Relaxed structures: Fd-3m Si(111) on Pnma SrIn2O4(001)

5 cells of Si(111) on 2 of SrIn2O4(001), with [1-21] along [010]; the film is strained by +2.4% and −1.5% in the plane and −0.1% along its normal. The learned potential PET-MAD placed the film on the substrate, for up to three pairs of terminations. DFT then relaxed up to 6 Å on each side of the interface, with the rest of the substrate held and the rest of the film rigid, and the same atoms of each slab alone.

The interface (H5In32O64Si80Sr16), relaxed in r2SCAN+rVV10:
197
Lattice="-6.5497 0 0 -3.2748 -9.8291 0 0 0 61.44" pbc="T T F"
O -5.73 -0.123 6.781
O -2.455 -0.123 6.781
O -7.369 -6.996 7.386
O -4.094 -6.996 7.386
Sr -5.731 -2.349 7.523
Sr -2.456 -2.349 7.523
In -7.368 -9.113 7.762
In -4.093 -9.113 7.762
In -5.732 -5.831 7.889
In -2.457 -5.831 7.889
O -7.37 -4.244 7.979
O -4.095 -4.244 7.979
O -4.094 -1.35 8.991
O -0.819 -1.35 8.991
O -9.005 -8.673 9.374
O -5.73 -8.673 9.374
O -5.731 -5.646 9.989
O -2.456 -5.646 9.989
In -7.369 -4.21 10.361
In -4.094 -4.21 10.361
In -5.731 -0.777 10.359
In -2.456 -0.777 10.359
Sr -7.368 -7.46 10.831
Sr -4.093 -7.46 10.831
O -5.731 -2.911 11.006
O -2.457 -2.911 11.006
O -4.094 -0.242 11.645
O -0.819 -0.242 11.645
O -7.368 -5.135 12.354
O -4.093 -5.135 12.354
O -9.006 -7.796 12.932
O -5.731 -7.796 12.932
Sr -7.368 -2.514 13.1
Sr -4.093 -2.514 13.1
In -7.368 -9.142 13.576
In -4.093 -9.142 13.576
In -5.731 -5.713 13.633
In -2.456 -5.713 13.633
O -5.731 -0.794 13.996
O -2.456 -0.794 13.996
O -5.731 -3.721 14.616
O -2.456 -3.721 14.616
O -7.368 -6.108 15.098
O -4.093 -6.108 15.098
O -7.368 -9.035 15.718
O -4.093 -9.035 15.718
In -7.368 -4.116 16.082
In -4.093 -4.116 16.082
In -5.731 -0.687 16.138
In -2.456 -0.687 16.138
Sr -5.731 -7.315 16.614
Sr -2.456 -7.315 16.614
O -4.093 -2.033 16.782
O -0.819 -2.033 16.782
O -5.731 -4.694 17.361
O -2.456 -4.694 17.361
O -9.006 -9.609 18.112
O -5.731 -9.609 18.112
O -7.368 -6.947 18.69
O -4.093 -6.947 18.69
Sr -5.731 -2.4 18.858
Sr -2.456 -2.4 18.858
In -5.731 -5.602 19.334
In -2.456 -5.602 19.334
In -7.368 -9.031 19.391
In -4.093 -9.031 19.391
O -7.368 -4.121 19.754
O -4.093 -4.121 19.754
O -4.093 -1.194 20.374
O -0.819 -1.194 20.374
O -9.006 -8.635 20.856
O -5.731 -8.635 20.856
O -5.731 -5.708 21.476
O -2.456 -5.708 21.476
In -5.731 -0.798 21.84
In -2.456 -0.798 21.84
In -7.368 -4.227 21.896
In -4.093 -4.227 21.896
Sr -7.368 -7.429 22.372
Sr -4.093 -7.429 22.372
O -5.731 -2.882 22.541
O -2.456 -2.882 22.541
O -4.093 -0.22 23.119
O -0.819 -0.22 23.119
O -7.355 -5.098 23.89
O -4.098 -5.13 23.852
O -9.005 -7.786 24.513
O -5.732 -7.798 24.487
Sr -4.078 -2.517 24.578
Sr -7.379 -2.502 24.655
In -7.358 -9.179 25.089
In -4.108 -9.169 25.091
In -5.711 -5.708 25.126
In -2.465 -5.682 25.093
O -5.718 -0.817 25.433
O -2.478 -0.785 25.605
O -2.491 -3.77 26.165
O -5.648 -3.734 26.179
O -7.328 -6.078 26.615
O -4.125 -6.075 26.608
O -7.465 -9.116 27.262
O -4.029 -9.053 27.262
In -7.298 -4.124 27.544
In -5.746 -0.782 27.549
In -4.078 -4.113 27.659
Sr -2.484 -7.273 27.838
O -0.786 -2.088 27.845
In -2.408 -0.748 27.843
Sr -5.79 -7.458 28.032
O -4.574 -2.168 28.789
O -2.311 -4.576 28.946
O -5.536 -5.188 28.966
Si -1.985 -0.069 30.437
Si -5.048 -2.048 30.456
Si -8.377 -7.974 30.603
Si -5.292 -5.684 30.586
Si -1.999 -4.137 30.569
Si -4.13 -7.85 31.133
Si -0.817 -2.068 31.074
Si -4.112 -0.086 31.394
Si -7.43 -6.009 31.454
Si -4.105 -3.914 31.504
Si -0.847 -2.018 33.524
Si -4.184 -7.89 33.552
Si -4.146 -0.079 33.715
Si -7.409 -5.929 33.767
Si -4.132 -3.962 33.809
Si -6.381 -0.039 34.398
Si -6.35 -7.922 34.454
Si -3.091 -5.971 34.453
Si -6.365 -3.938 34.467
Si -3.021 -2.002 34.463
Si -6.361 -7.908 36.803
Si -3.086 -5.942 36.803
Si -6.361 -3.976 36.803
Si -3.086 -2.01 36.803
Si -6.361 -0.045 36.803
Si -8.565 -7.908 37.582
Si -5.291 -5.943 37.582
Si -2.016 -3.977 37.582
Si -5.291 -2.011 37.582
Si -2.016 -0.045 37.582
Si -8.544 -7.908 39.936
Si -5.269 -5.942 39.936
Si -1.994 -3.976 39.936
Si -5.269 -2.01 39.936
Si -1.994 -0.045 39.936
Si -4.199 -7.908 40.715
Si -7.474 -5.943 40.715
Si -4.199 -3.977 40.715
Si -0.924 -2.011 40.715
Si -4.199 -0.045 40.715
Si -4.178 -7.908 43.069
Si -7.453 -5.942 43.069
Si -4.178 -3.976 43.069
Si -0.903 -2.01 43.069
Si -4.178 -0.045 43.069
Si -6.382 -7.908 43.848
Si -3.107 -5.943 43.848
Si -6.382 -3.977 43.848
Si -3.107 -2.011 43.848
Si -6.382 -0.045 43.848
Si -6.361 -7.908 46.202
Si -3.086 -5.942 46.202
Si -6.361 -3.976 46.202
Si -3.086 -2.01 46.202
Si -6.361 -0.045 46.202
Si -8.565 -7.908 46.981
Si -5.291 -5.943 46.981
Si -2.016 -3.977 46.981
Si -5.291 -2.011 46.981
Si -2.016 -0.045 46.981
Si -8.583 -7.908 49.329
Si -5.308 -5.942 49.329
Si -2.033 -3.976 49.329
Si -5.308 -2.011 49.329
Si -2.033 -0.045 49.329
Si -4.243 -7.908 50.104
Si -7.518 -5.943 50.104
Si -4.243 -3.977 50.104
Si -0.968 -2.011 50.104
Si -4.243 -0.045 50.104
Si -4.249 -7.907 52.454
Si -7.524 -5.941 52.454
Si -4.249 -3.975 52.454
Si -0.975 -2.009 52.454
Si -4.249 -0.043 52.454
Si -6.459 -7.906 53.203
Si -3.185 -5.941 53.203
Si -6.459 -3.975 53.203
Si -3.185 -2.009 53.203
Si -6.459 -0.043 53.203
H -6.471 -7.904 54.698
H -3.196 -5.939 54.698
H -6.471 -3.973 54.698
H -3.196 -2.007 54.698
H -6.471 -0.041 54.698

The strained slab of Fd-3m Si(111) alone (H5Si80), relaxed in r2SCAN+rVV10:
85
Lattice="-6.5497 0 0 -3.2748 -9.8291 0 0 0 38.4" pbc="T T F"
Si -8.427 -7.9 7.219
Si -5.153 -5.934 7.218
Si -1.878 -3.968 7.216
Si -5.153 -2.003 7.217
Si -1.878 -0.037 7.218
Si -4.09 -7.899 7.814
Si -7.365 -5.933 7.813
Si -4.09 -3.968 7.814
Si -0.815 -2.002 7.814
Si -4.09 -0.037 7.814
Si -4.148 -7.901 10.192
Si -7.423 -5.935 10.191
Si -4.148 -3.971 10.192
Si -0.873 -2.004 10.192
Si -4.147 -0.037 10.192
Si -6.357 -7.9 10.958
Si -3.082 -5.936 10.958
Si -6.357 -3.97 10.957
Si -3.083 -2.004 10.957
Si -6.357 -0.038 10.957
Si -6.355 -7.903 13.321
Si -3.08 -5.937 13.321
Si -6.355 -3.971 13.321
Si -3.08 -2.005 13.321
Si -6.355 -0.04 13.321
Si -8.559 -7.903 14.1
Si -5.285 -5.938 14.1
Si -2.01 -3.972 14.1
Si -5.285 -2.006 14.1
Si -2.01 -0.04 14.1
Si -8.538 -7.903 16.454
Si -5.263 -5.937 16.454
Si -1.988 -3.971 16.454
Si -5.263 -2.005 16.454
Si -1.988 -0.04 16.454
Si -4.193 -7.903 17.233
Si -7.468 -5.938 17.233
Si -4.193 -3.972 17.233
Si -0.918 -2.006 17.233
Si -4.193 -0.04 17.233
Si -4.172 -7.903 19.587
Si -7.447 -5.937 19.587
Si -4.172 -3.971 19.587
Si -0.897 -2.005 19.587
Si -4.172 -0.04 19.587
Si -6.376 -7.903 20.365
Si -3.102 -5.938 20.365
Si -6.376 -3.972 20.365
Si -3.102 -2.006 20.365
Si -6.376 -0.04 20.365
Si -6.355 -7.903 22.719
Si -3.08 -5.937 22.719
Si -6.355 -3.971 22.719
Si -3.08 -2.005 22.719
Si -6.355 -0.04 22.719
Si -8.559 -7.903 23.498
Si -5.285 -5.938 23.498
Si -2.01 -3.972 23.498
Si -5.285 -2.006 23.498
Si -2.01 -0.04 23.498
Si -8.577 -7.903 25.847
Si -5.302 -5.937 25.847
Si -2.027 -3.971 25.847
Si -5.302 -2.006 25.847
Si -2.027 -0.04 25.847
Si -4.237 -7.903 26.622
Si -7.512 -5.938 26.622
Si -4.237 -3.972 26.622
Si -0.962 -2.006 26.622
Si -4.237 -0.04 26.622
Si -4.244 -7.902 28.972
Si -7.518 -5.936 28.972
Si -4.244 -3.97 28.972
Si -0.969 -2.004 28.972
Si -4.244 -0.038 28.972
Si -6.454 -7.901 29.721
Si -3.179 -5.935 29.721
Si -6.454 -3.97 29.721
Si -3.179 -2.004 29.721
Si -6.454 -0.038 29.721
H -6.465 -7.899 31.215
H -3.19 -5.934 31.215
H -6.465 -3.968 31.215
H -3.19 -2.002 31.215
H -6.465 -0.036 31.215
